Relaxed structures from a DFT study of an O vacancy near the interface of HfO2/SiO2 on Si(001)

They can include metastable forms and reference structures, such as a clean host or a free molecule. Learned potentials proposed many of the starting structures, and made any amorphous part.

A periodic cell (H4Hf33O129Si122, charge -2, net moment 2 μB), relaxed in r2SCAN:
288
Lattice="10.8885 0 0 0 10.8885 0 1.0762 -0.3654 37.9438" pbc="T T T"
O 2.86 2.723 0.135
O 8.322 8.105 0.183
Si 4.04 3.847 0.289
Si 9.469 9.258 0.26
Si 1.6 1.726 0.423
Si 2.011 7.04 0.371
Si 4.11 9.379 0.427
Si 7.206 6.964 0.495
Si 7.517 1.789 0.569
Si 9.186 3.567 0.613
Si 0.247 8.137 1.539
Si 2.83 0.044 1.617
Si 8.491 0.009 1.712
Si 5.679 2.772 1.652
Si 3.033 5.456 1.719
Si 5.64 8.185 1.746
Si 8.309 5.376 1.797
Si 0.108 2.753 1.859
Si 4.275 1.371 2.979
Si 9.787 6.786 2.998
Si 1.53 9.522 3
Si 1.565 4.151 3.075
Si 4.344 6.797 3.132
Si 7.041 9.565 3.05
Si 9.786 1.283 3.199
Si 6.926 4.097 3.162
Si 5.632 0.019 4.381
Si 2.931 2.73 4.375
Si 8.348 2.697 4.431
Si 0.215 5.482 4.438
Si 2.912 8.182 4.38
Si 8.408 8.156 4.367
Si 5.644 5.46 4.533
Si 0.26 10.825 4.492
Si 1.609 1.363 5.787
Si 6.983 1.356 5.78
Si 4.251 4.072 5.803
Si 9.73 4.081 5.77
Si 1.569 6.839 5.78
Si 7.059 6.829 5.803
Si 4.284 9.534 5.76
Si 9.738 9.487 5.796
Si 8.362 -0.012 7.1
Si 0.212 2.719 7.118
Si 5.637 2.72 7.128
Si 2.908 5.463 7.123
Si 5.66 8.182 7.125
Si 2.952 0.008 7.15
Si 8.392 5.439 7.151
Si 0.206 8.149 7.155
Si 4.312 1.372 8.515
Si 9.713 1.353 8.464
Si 1.557 4.107 8.48
Si 6.998 4.073 8.489
Si 4.291 6.802 8.481
Si 9.741 6.798 8.528
Si 1.57 9.519 8.492
Si 7.026 9.538 8.492
Si 5.691 0.015 9.849
Si 11.052 -0.028 9.809
Si 8.346 2.698 9.834
Si 2.95 2.777 9.816
Si 5.643 5.437 9.842
Si 2.95 8.17 9.839
Si 11.093 5.431 9.867
Si 8.363 8.168 9.857
Si 1.556 1.374 11.057
Si 9.68 4.073 11.183
Si 1.581 6.809 11.2
Si 6.986 6.805 11.205
Si 4.352 9.525 11.181
Si 9.7 9.529 11.248
Si 7.023 1.351 11.269
Si 4.312 4.096 11.256
Si 2.962 0.077 12.375
Si 11.058 2.647 12.416
Si 5.672 2.721 12.636
Si 8.331 5.447 12.553
Si 2.959 5.504 12.586
Si 5.675 8.171 12.606
Si 11.103 8.164 12.554
Si 8.326 -0.048 12.673
Si 1.526 4.031 13.703
Si 1.662 9.6 13.721
Si 4.269 1.305 13.909
Si 9.776 1.318 13.911
Si 9.723 6.804 13.908
Si 7.004 4.11 14.016
Si 4.246 6.914 14.026
Si 6.996 9.47 14.13
Si 0.548 0.173 15.139
Si 2.618 2.503 15.057
Si 10.927 5.174 15.054
Si 8.719 2.958 15.179
Si 3.272 8.77 15.197
Si 5.088 10.392 15.211
Si 5.837 5.759 15.293
Si 8.232 7.835 15.433
O 1.56 1.375 15.597
O 9.835 4.076 15.668
O 7.05 6.755 15.753
H 0.824 5.809 16.136
O 3.055 3.293 16.411
O 8.174 2.183 16.516
O 11.184 10.236 16.54
H 5.364 -0.064 16.612
O 5.088 5.408 16.701
O 2.485 8.654 16.668
O 8.906 8.098 16.918
Si 1.275 9.36 17.516
O 6.473 3.572 17.865
Si 7.848 2.727 18.008
Si 2.576 3.374 17.956
O 1.056 3.987 18.049
O 10.01 5.915 17.971
Si 5.301 4.66 18.11
Si 9.775 7.509 18.168
O 11.221 8.235 18.195
O 9.217 3.475 18.498
O 2.63 1.907 18.605
O 3.819 4.206 18.625
Si 10.493 4.504 18.635
O 1.944 10.267 18.675
O 7.413 1.529 18.978
O 5.935 5.595 19.268
Si 2.026 0.748 19.546
O 8.992 7.769 19.59
O 11.398 1.234 19.904
O 6.58 10.148 20.068
O 10.742 4.761 20.198
Si 7.451 0.628 20.311
O 9.039 0.305 20.508
Si 6.409 5.26 20.784
O 2.888 0.559 20.888
O 7.859 4.609 21.043
Si 10.339 1.045 21.087
Si 9.222 8.039 21.181
O 5.335 4.216 21.443
Hf 5.981 8.891 21.438
O 6.405 6.743 21.463
O 10.434 8.971 21.484
O 6.974 1.344 21.666
O 3.276 5.757 21.716
Hf 9.74 4.498 21.825
O 4.125 8.261 21.846
O 10.029 2.453 21.907
O 9.356 6.633 22.045
O 7.904 8.631 22.04
O 2.977 3.109 22.21
Si 3.957 4.378 22.236
O 1.546 7.676 22.183
O 10.962 0.277 22.371
Si 3.025 7.203 22.387
O 5.221 10.451 22.622
Hf 3.199 0.986 22.81
O 11.325 4.811 23.139
Hf 0.667 9.229 23.123
Hf 7.619 6.703 23.292
O 2.532 9.94 23.341
Hf 6.537 0.987 23.584
O 1.606 1.813 23.715
O 6.474 5.125 23.797
O 3.883 4.611 23.892
O 8.868 4.885 23.882
Hf 10.448 1.54 23.989
O 5.898 7.713 23.956
O 8.459 1.968 24.067
O 3.373 7.241 24.06
Hf 1.883 3.811 24.174
Hf 4.427 9.268 24.177
Hf 10.441 6.01 24.737
O 11.449 7.819 24.665
O 8.74 7.455 24.787
O 10.665 10.593 24.754
Hf 7.453 3.606 24.893
O 6.197 10.168 24.908
O 3.744 0.387 25.019
Hf 5.064 6.006 24.978
O 11.027 3.103 25.264
O 1.398 5.491 25.467
O 6.586 1.634 25.67
Hf 4.588 2.269 25.71
O 2.722 3.018 25.912
O 5.593 4.087 25.929
Hf 2.154 7.333 26.01
O 3.719 8.803 26.064
O 6.679 6.347 26.33
O 3.768 6.059 26.507
O 8.615 9.766 26.52
O 9.793 5.994 26.609
Hf 6.832 -0.221 26.748
Hf 8.3 7.605 26.783
Hf 10.526 10.422 26.789
O 1.457 0.792 26.855
O 7.949 3.728 26.881
O 1.279 9.129 26.875
Hf 3.041 10.523 26.905
O 9.931 1.459 27.023
Hf 0.945 2.733 27.153
O 4.681 0.893 27.369
O 6.512 8.826 27.578
Hf 6.517 4.905 27.838
O 9.981 7.947 28.025
O 1.944 6.911 28.074
O 10.38 3.918 28.204
O 7.271 1.101 28.255
Hf 8.844 2.508 28.327
O 2.234 3.814 28.327
O 4.903 3.679 28.445
Hf 3.394 5.487 28.483
O 8.027 6.168 28.533
Hf 9.955 5.861 28.742
O 5.222 6.404 28.852
O 2.768 9.739 28.857
O 10.618 10.34 28.883
Hf 0.841 8.521 28.973
Hf 5.588 1.879 29.193
O 0.94 1.878 29.354
O 7.287 3.48 29.399
Hf 5.763 8.334 29.382
O 5.392 10.489 29.682
O 3.723 1.516 29.913
O 11.068 6.949 30.12
Hf 2.364 2.988 30.197
O 9.283 1.905 30.254
O 2.919 5.131 30.382
O 7.376 8.204 30.373
Hf 3.587 10.365 30.521
Hf 10.889 0.517 30.57
O 9.534 4.678 30.753
O 4.392 8.474 30.895
O 0.941 9.371 30.885
O 5.847 2.508 31.24
Hf 7.928 3.25 31.364
O 1.938 0.866 31.619
O 1.058 3.707 31.65
Si 7.711 8.415 31.936
Si 10.577 4.515 31.965
O 3.503 3.393 32.078
O 7.079 4.933 32.078
Hf 11.167 7.881 32.129
O 9.174 7.861 32.203
O 9.88 0.101 32.271
O 2.392 7.224 32.266
O 7.459 9.963 32.311
Si 4.831 2.607 32.515
Hf 2.513 5.196 32.451
O 7.814 1.721 32.619
O 11.235 5.827 32.628
O 3.213 9.847 32.715
O 6.507 7.599 32.765
Si 8.408 0.26 32.913
O 4.255 1.13 32.903
O 4.73 5.953 32.944
Si 2.743 0.484 32.999
Hf 4.059 7.962 32.951
O 9.778 3.598 33.078
Si 6.38 5.943 33.09
O 5.439 3.321 33.853
O 11.193 8.725 33.931
O 1.923 0.78 34.325
O 2.445 5.204 34.418
O 8.261 0.077 34.539
O 7.187 5.838 34.508
Si 9.987 3.444 34.734
O 3.42 7.623 34.817
O 11.51 2.887 35.084
O 9.257 7.466 35.243
O 3.485 2.541 35.339
O 8.79 2.516 35.261
O 9.637 4.916 35.293
Si 5.112 2.8 35.379
Si 2.447 6.457 35.437
Si 10.755 8.138 35.359
O 6.2 1.573 35.524
Si 1.956 1.956 35.452
Si 8.482 6.061 35.477
Si 7.813 1.247 35.56
O 11.825 6.98 35.723
O 5.439 3.803 36.626
O 10.807 9.217 36.605
O 1.863 1.262 36.915
O 2.869 5.889 36.903
O 7.857 5.995 36.975
O 8.16 0.781 37.058
H 10.746 3.626 37.227
H 5.835 9.59 37.161
O 4.106 7.88 37.882

A periodic cell (H4Hf33O129Si122, charge -1, net moment 1 μB), relaxed in r2SCAN:
288
Lattice="10.8885 0 0 0 10.8885 0 1.0762 -0.3654 37.9438" pbc="T T T"
O 2.876 2.715 0.114
O 8.339 8.092 0.168
Si 4.049 3.844 0.299
Si 9.477 9.254 0.271
Si 1.617 1.718 0.421
Si 2.021 7.035 0.389
Si 4.123 9.365 0.419
Si 7.22 6.958 0.501
Si 7.528 1.782 0.576
Si 9.199 3.556 0.609
Si 0.26 8.135 1.544
Si 2.848 0.034 1.608
Si 8.501 0.003 1.716
Si 5.692 2.768 1.652
Si 3.045 5.448 1.728
Si 5.654 8.179 1.745
Si 8.327 5.369 1.792
Si 0.124 2.747 1.852
Si 4.29 1.362 2.973
Si 9.803 6.777 2.995
Si 1.55 9.518 2.997
Si 1.579 4.14 3.075
Si 4.363 6.789 3.132
Si 7.055 9.555 3.05
Si 9.806 1.276 3.193
Si 6.944 4.09 3.157
Si 5.648 0.012 4.376
Si 2.949 2.72 4.37
Si 8.368 2.691 4.422
Si 0.232 5.475 4.434
Si 8.426 8.147 4.362
Si 2.93 8.176 4.375
Si 5.665 5.452 4.529
Si 0.28 10.819 4.486
Si 7.004 1.35 5.769
Si 1.629 1.354 5.782
Si 4.273 4.061 5.795
Si 9.749 4.072 5.762
Si 1.59 6.831 5.771
Si 7.08 6.819 5.798
Si 4.303 9.526 5.753
Si 9.759 9.478 5.787
Si 2.973 -0.001 7.144
Si 8.383 -0.019 7.087
Si 0.233 2.711 7.108
Si 5.661 2.71 7.12
Si 8.414 5.43 7.145
Si 2.931 5.455 7.111
Si 0.228 8.14 7.147
Si 5.68 8.174 7.116
Si 9.736 1.344 8.452
Si 4.337 1.36 8.507
Si 1.582 4.098 8.466
Si 7.022 4.063 8.48
Si 4.312 6.793 8.469
Si 9.765 6.789 8.518
Si 1.594 9.507 8.485
Si 7.049 9.531 8.476
Si 5.714 -0.001 9.841
Si 11.078 -0.036 9.796
Si 8.371 2.687 9.822
Si 2.975 2.77 9.8
Si 5.667 5.429 9.828
Si 2.974 8.156 9.832
Si 8.387 8.164 9.84
Si 11.122 5.423 9.854
Si 1.588 1.363 11.037
Si 4.334 4.089 11.239
Si 9.712 4.062 11.163
Si 1.61 6.794 11.194
Si 7.008 6.805 11.182
Si 4.379 9.505 11.177
Si 9.727 9.52 11.23
Si 7.048 1.337 11.252
Si 2.991 0.066 12.357
Si 11.095 2.638 12.393
Si 8.363 5.451 12.511
Si 11.129 8.155 12.536
Si 5.693 2.711 12.608
Si 2.991 5.492 12.584
Si 5.699 8.148 12.607
Si 8.352 -0.061 12.653
Si 1.561 4.012 13.694
Si 1.692 9.586 13.702
Si 4.298 1.294 13.888
Si 9.805 1.311 13.875
Si 9.747 6.795 13.883
Si 7.033 4.118 13.955
Si 4.272 6.891 14.045
Si 7.028 9.458 14.114
Si 2.643 2.47 15.045
Si 10.957 5.169 15.021
Si 0.563 0.157 15.105
Si 8.745 2.977 15.098
Si 3.311 8.778 15.182
Si 5.126 10.389 15.189
Si 5.878 5.72 15.291
Si 8.251 7.814 15.408
O 1.58 1.346 15.591
O 9.862 4.072 15.636
O 7.07 6.739 15.755
H 0.85 5.808 16.106
O 8.138 2.221 16.417
O 3.095 3.225 16.421
O 11.177 10.209 16.502
H 5.395 -0.068 16.593
O 5.197 5.287 16.718
O 2.543 8.707 16.672
O 8.93 8.067 16.902
Si 1.278 9.352 17.475
Si 7.892 2.656 17.944
Si 2.58 3.337 17.945
O 10.037 5.863 17.932
O 6.455 3.403 18.02
O 1.073 3.973 18.015
Si 5.327 4.554 18.137
Si 9.829 7.456 18.106
O 11.275 8.171 18.128
O 9.231 3.442 18.443
O 2.549 1.892 18.649
O 3.824 4.15 18.635
Si 10.505 4.455 18.591
O 1.839 10.265 18.691
O 7.668 1.341 18.825
O 5.941 5.497 19.314
Si 1.89 0.742 19.55
O 9.103 7.685 19.568
O 11.259 1.236 19.935
O 6.653 10.071 19.893
Si 7.434 0.579 20.208
O 10.732 4.672 20.174
O 8.937 0.293 20.789
Si 6.399 5.146 20.829
O 2.716 0.545 20.92
O 7.866 4.549 21.103
Si 9.345 7.949 21.147
Si 10.288 1.047 21.197
Hf 6.109 8.705 21.173
O 6.703 1.414 21.388
O 5.318 4.136 21.53
O 6.348 6.628 21.509
O 10.458 8.994 21.495
O 3.372 5.842 21.726
Hf 9.766 4.501 21.824
O 4.226 8.397 21.941
O 7.97 8.438 21.907
O 9.963 2.446 22.049
O 9.482 6.585 22.076
O 1.65 7.806 22.127
O 2.966 3.166 22.342
Si 3.956 4.441 22.317
Si 3.104 7.292 22.396
O 11.029 0.335 22.452
O 6.093 9.951 22.65
Hf 2.946 1.04 22.807
Hf 0.684 9.265 23.124
O 11.325 4.852 23.161
Hf 6.397 0.93 23.279
Hf 7.636 6.729 23.296
O 2.559 10.021 23.454
O 6.423 5.187 23.797
O 1.459 1.951 23.866
O 8.832 4.897 23.906
O 3.855 4.709 23.956
Hf 4.565 9.381 24.012
Hf 10.343 1.623 24.109
O 3.404 7.313 24.055
O 5.992 7.747 24.135
O 8.258 1.972 24.184
Hf 1.857 3.906 24.242
O 5.756 2.413 24.551
O 11.443 7.855 24.616
Hf 10.43 6.023 24.756
O 8.782 7.455 24.792
O 10.581 10.639 24.784
Hf 7.359 3.706 24.893
Hf 5.068 6.114 25.038
O 6.083 10.543 25.047
O 3.553 0.841 25.215
O 10.925 3.263 25.346
O 1.412 5.606 25.483
O 3.723 8.974 25.925
O 2.648 3.218 26.042
O 5.538 4.293 26.049
Hf 2.165 7.466 25.954
Hf 4.471 2.472 26.144
O 6.754 6.317 26.365
O 9.798 6 26.643
O 3.762 6.251 26.563
O 8.537 9.716 26.582
O 7.86 3.631 26.84
Hf 8.329 7.558 26.794
O 1.235 9.188 26.843
Hf 10.453 10.453 26.801
Hf 2.989 10.614 26.82
O 1.364 0.86 26.926
Hf 6.683 10.464 26.907
O 9.864 1.494 26.964
Hf 0.871 2.791 27.195
O 4.786 0.778 27.408
O 6.43 8.658 27.617
Hf 6.478 4.874 27.872
O 7.273 1.072 28.123
O 1.876 6.988 28.065
O 9.947 7.948 28.086
O 4.931 3.326 28.193
O 10.306 3.924 28.235
Hf 8.814 2.495 28.334
O 2.188 3.87 28.391
Hf 3.236 5.588 28.481
O 8.013 6.117 28.571
Hf 9.939 5.874 28.805
O 2.727 9.771 28.831
O 5.18 6.254 28.895
O 10.564 10.376 28.899
Hf 11.688 8.57 28.988
Hf 5.636 1.738 29.267
O 0.905 1.924 29.4
O 7.241 3.435 29.401
Hf 5.727 8.194 29.455
O 5.417 10.421 29.688
O 3.725 1.482 29.902
O 11.087 6.966 30.145
O 9.229 1.886 30.248
Hf 2.373 2.981 30.238
O 2.964 5.136 30.398
O 7.356 8.143 30.409
Hf 3.554 10.336 30.497
Hf 10.877 0.532 30.597
O 9.534 4.685 30.767
O 4.331 8.421 30.873
O 0.932 9.401 30.896
O 5.834 2.509 31.256
Hf 7.918 3.259 31.39
O 1.951 0.88 31.615
O 1.063 3.729 31.66
Si 10.575 4.524 31.987
Si 7.71 8.41 31.965
O 3.499 3.386 32.097
O 7.059 4.949 32.067
O 9.178 7.867 32.215
Hf 11.174 7.891 32.158
O 9.877 0.131 32.294
O 2.385 7.23 32.295
O 7.467 9.97 32.285
Si 4.831 2.609 32.546
Hf 2.518 5.203 32.477
O 7.798 1.725 32.622
O 11.229 5.837 32.648
O 3.218 9.848 32.689
O 6.497 7.611 32.797
Si 8.397 0.266 32.927
O 4.268 1.127 32.919
Si 2.756 0.487 32.999
O 4.723 5.962 32.955
Hf 4.047 7.966 32.999
O 9.768 3.592 33.076
Si 6.373 5.945 33.109
O 5.445 3.335 33.867
O 11.191 8.738 33.944
O 1.93 0.773 34.32
O 2.448 5.204 34.431
O 8.231 0.069 34.541
O 7.194 5.827 34.509
Si 9.986 3.432 34.744
O 3.41 7.621 34.837
O 11.512 2.876 35.068
O 9.255 7.463 35.233
O 3.484 2.547 35.325
O 8.786 2.501 35.25
O 9.639 4.909 35.286
Si 5.11 2.807 35.398
Si 10.748 8.142 35.375
O 6.193 1.575 35.528
Si 1.96 1.949 35.455
Si 8.487 6.056 35.486
Si 2.435 6.449 35.465
Si 7.803 1.241 35.575
O 11.814 6.975 35.718
O 5.442 3.816 36.631
O 10.811 9.22 36.611
O 1.875 1.252 36.91
O 2.859 5.88 36.919
O 7.862 5.989 36.977
O 8.162 0.771 37.063
H 5.847 9.567 37.147
H 10.749 3.607 37.215
O 4.12 7.862 37.872

A periodic cell (H4Hf33O129Si122, charge +2), relaxed in r2SCAN:
288
Lattice="10.8885 0 0 0 10.8885 0 1.0762 -0.3654 37.9438" pbc="T T T"
O 2.858 2.722 0.065
O 8.326 8.089 0.147
Si 4.032 3.852 0.257
Si 9.456 9.256 0.277
Si 1.608 1.721 0.402
Si 2.008 7.043 0.395
Si 4.109 9.368 0.381
Si 7.207 6.955 0.488
Si 7.518 1.787 0.579
Si 9.191 3.566 0.581
Si 0.248 8.147 1.541
Si 2.846 0.041 1.581
Si 5.677 2.784 1.627
Si 8.492 0.011 1.717
Si 3.046 5.453 1.71
Si 5.642 8.191 1.717
Si 0.119 2.763 1.826
Si 8.328 5.377 1.774
Si 4.282 1.374 2.947
Si 9.796 6.787 2.983
Si 1.548 9.534 2.977
Si 7.04 9.563 3.032
Si 6.941 4.101 3.131
Si 1.574 4.151 3.053
Si 4.364 6.799 3.109
Si 9.807 1.294 3.173
Si 8.418 8.162 4.349
Si 5.642 0.029 4.358
Si 2.945 2.733 4.352
Si 8.367 2.708 4.409
Si 0.233 5.49 4.419
Si 2.932 8.189 4.357
Si 5.67 5.465 4.511
Si 0.282 10.84 4.471
Si 7.001 1.367 5.748
Si 9.75 4.092 5.746
Si 4.301 9.543 5.735
Si 1.628 1.371 5.767
Si 4.274 4.078 5.771
Si 1.589 6.85 5.753
Si 7.078 6.834 5.783
Si 9.756 9.5 5.764
Si 2.973 0.017 7.135
Si 8.387 0.006 7.074
Si 0.235 2.733 7.098
Si 5.66 2.73 7.109
Si 2.938 5.478 7.096
Si 8.418 5.452 7.138
Si 0.229 8.166 7.133
Si 5.682 8.194 7.105
Si 9.74 1.368 8.441
Si 1.591 4.122 8.444
Si 4.341 1.376 8.495
Si 7.022 4.085 8.467
Si 4.316 6.814 8.46
Si 9.771 6.816 8.505
Si 1.593 9.531 8.476
Si 7.053 9.557 8.455
Si 5.722 0.016 9.833
Si 11.082 -0.006 9.797
Si 8.374 2.712 9.819
Si 2.981 2.795 9.79
Si 5.674 5.455 9.826
Si 11.141 5.454 9.837
Si 2.977 8.181 9.833
Si 8.393 8.201 9.829
Si 1.594 1.397 11.034
Si 9.73 4.099 11.137
Si 7.051 1.354 11.245
Si 4.338 4.112 11.229
Si 1.616 6.819 11.196
Si 7.014 6.847 11.167
Si 4.389 9.527 11.176
Si 9.728 9.554 11.228
Si 3.013 0.107 12.352
Si 11.097 2.68 12.393
Si 8.401 5.513 12.48
Si 11.136 8.193 12.532
Si 5.697 2.728 12.598
Si 2.999 5.51 12.586
Si 5.706 8.163 12.627
Si 8.351 -0.03 12.666
Si 1.561 4.047 13.702
Si 1.711 9.622 13.676
Si 4.307 1.325 13.906
Si 9.808 1.357 13.876
Si 7.071 4.162 13.87
Si 9.758 6.85 13.896
Si 4.289 6.876 14.067
Si 7.024 9.489 14.133
Si 10.975 5.231 15.033
Si 0.573 0.193 15.073
Si 2.637 2.5 15.052
Si 8.761 3.066 15.063
Si 3.306 8.77 15.16
Si 5.112 10.404 15.209
Si 5.934 5.687 15.271
Si 8.24 7.845 15.434
O 1.589 1.365 15.622
O 9.871 4.142 15.645
O 7.072 6.752 15.762
H 0.838 5.862 16.146
O 8.072 2.4 16.384
O 3.089 3.308 16.404
O 11.128 10.183 16.422
H 5.368 -0.064 16.62
O 2.489 8.652 16.623
O 5.387 5.072 16.69
O 8.884 8.082 16.953
Si 1.232 9.334 17.391
Si 2.633 3.41 17.937
Si 7.999 2.646 17.955
O 1.143 4.076 18.081
O 9.999 5.914 18.079
Si 5.444 4.49 18.171
Si 9.785 7.516 18.168
O 11.237 8.214 18.152
O 6.549 3.302 18.309
O 9.336 3.426 18.486
O 1.82 10.304 18.547
O 7.969 1.172 18.623
O 2.594 1.944 18.605
O 3.914 4.153 18.653
Si 10.558 4.504 18.653
O 6.018 5.562 19.271
Si 1.924 0.748 19.41
O 9.071 7.849 19.637
O 11.337 1.291 19.923
O 6.742 10.049 19.9
Si 7.606 0.537 20.035
O 10.812 4.7 20.251
O 2.789 0.424 20.748
O 9.022 0.299 20.825
Si 6.535 5.274 20.768
O 6.778 1.57 20.972
O 7.979 4.645 21.069
Si 10.36 1.107 21.177
Si 9.265 8.096 21.218
Hf 6.057 8.843 21.264
O 5.509 4.231 21.527
O 6.459 6.751 21.461
O 10.43 9.062 21.645
O 3.299 5.642 21.837
O 3.753 2.659 21.949
Hf 9.817 4.583 21.87
O 9.988 2.476 22.032
O 4.207 8.231 21.963
O 7.902 8.65 22.041
O 9.397 6.7 22.094
Si 4.067 4.263 22.236
O 1.615 7.677 22.293
O 11.275 0.405 22.392
Hf 5.541 1.585 22.437
Si 3.092 7.159 22.473
O 5.552 10.398 22.494
Hf 2.473 0.97 22.595
Hf 0.693 9.208 23.234
O 11.295 4.998 23.322
Hf 7.615 6.816 23.326
O 1.458 2.455 23.408
O 2.544 9.991 23.463
O 6.41 5.237 23.741
O 3.849 4.332 23.897
O 8.824 5.062 23.929
O 4.014 1.053 23.984
Hf 10.461 1.719 24.119
O 6.127 2.47 24.061
O 3.405 7.156 24.144
O 5.922 7.815 24.126
Hf 4.577 9.426 24.13
O 8.648 2.244 24.428
Hf 1.803 4.113 24.519
O 10.727 -0.175 24.796
Hf 10.378 6.177 24.835
O 8.774 7.581 24.827
O 11.477 7.946 24.825
Hf 7.505 3.781 24.887
Hf 5.073 6.025 25.014
O 5.917 10.394 25.242
Hf 4.505 2.362 25.515
O 11.107 3.131 25.471
O 1.316 5.67 25.727
O 2.736 3.043 26.005
O 5.556 4.066 25.951
O 3.644 9.119 26.033
Hf 2.217 7.479 26.145
O 6.76 6.207 26.257
O 9.659 5.893 26.634
O 3.808 6.146 26.574
O 8.521 9.76 26.671
Hf 8.302 7.573 26.836
Hf 10.475 10.352 26.819
O 1.668 0.756 26.931
O 7.857 3.607 26.88
Hf 6.577 10.388 27.046
O 4.669 1.091 27.085
O 10.012 1.389 27.101
O 1.298 9.14 27.084
Hf 0.957 2.614 27.333
Hf 3.103 10.45 27.455
O 6.545 8.462 27.561
Hf 6.509 4.893 27.843
O 9.961 7.849 28.035
O 7.136 1.103 28.174
O 2.066 7.019 28.21
Hf 8.814 2.424 28.326
O 10.311 3.833 28.256
O 4.829 3.744 28.409
O 2.183 3.781 28.426
Hf 3.329 5.453 28.56
O 7.952 6.139 28.593
Hf 9.876 5.753 28.819
O 4.991 10.076 28.825
O 5.195 6.267 28.938
O 10.507 10.299 28.897
Hf 5.557 2.079 29.088
Hf 11.585 8.457 29.108
O 2.44 9.773 29.262
O 0.918 1.801 29.395
O 7.242 3.461 29.372
Hf 5.749 8.12 29.393
O 3.781 1.401 29.793
O 11.026 6.792 30.138
O 9.19 1.827 30.232
Hf 2.341 2.892 30.284
O 2.96 5.02 30.444
O 7.384 8.261 30.359
Hf 10.806 0.428 30.623
Hf 3.662 10.366 30.634
O 9.489 4.609 30.761
O 4.571 8.602 30.976
O 11.452 9.285 31
O 5.777 2.474 31.165
Hf 7.884 3.196 31.401
O 1.941 0.786 31.564
O 1.013 3.623 31.645
Si 10.533 4.43 31.98
Si 7.663 8.368 31.953
O 3.44 3.257 32.128
O 7.01 4.873 32.059
O 2.389 7.152 32.233
O 9.088 7.73 32.246
O 9.82 0.181 32.34
Hf 11.067 7.771 32.255
O 7.435 9.919 32.324
Si 4.812 2.5 32.499
Hf 2.493 5.124 32.516
O 7.67 1.665 32.612
O 4.249 0.96 32.729
O 11.215 5.716 32.667
O 6.441 7.535 32.73
O 3.091 9.752 32.678
Si 8.334 0.24 32.963
Si 2.687 0.403 32.994
O 9.694 3.509 33.049
O 4.684 5.884 32.968
Hf 4.019 7.884 33.021
Si 6.343 5.884 33.1
O 5.427 3.197 33.82
O 11.138 8.704 33.964
O 1.89 0.746 34.3
O 2.417 5.173 34.454
O 7.159 5.797 34.496
O 8.179 0.036 34.567
Si 9.929 3.386 34.735
O 3.367 7.585 34.837
O 11.466 2.838 35.028
O 8.721 2.471 35.244
O 9.601 4.878 35.237
O 9.22 7.434 35.234
O 3.45 2.5 35.26
Si 1.918 1.929 35.442
Si 5.076 2.753 35.385
Si 10.704 8.118 35.409
Si 8.454 6.024 35.481
Si 2.395 6.419 35.493
Si 7.756 1.204 35.606
O 6.141 1.517 35.556
O 11.773 6.945 35.721
O 5.408 3.807 36.572
O 10.791 9.218 36.611
O 1.848 1.242 36.892
O 2.83 5.862 36.938
O 7.844 5.956 36.973
O 8.145 0.747 37.081
H 5.825 9.559 37.1
H 10.725 3.607 37.177
O 4.099 7.864 37.846
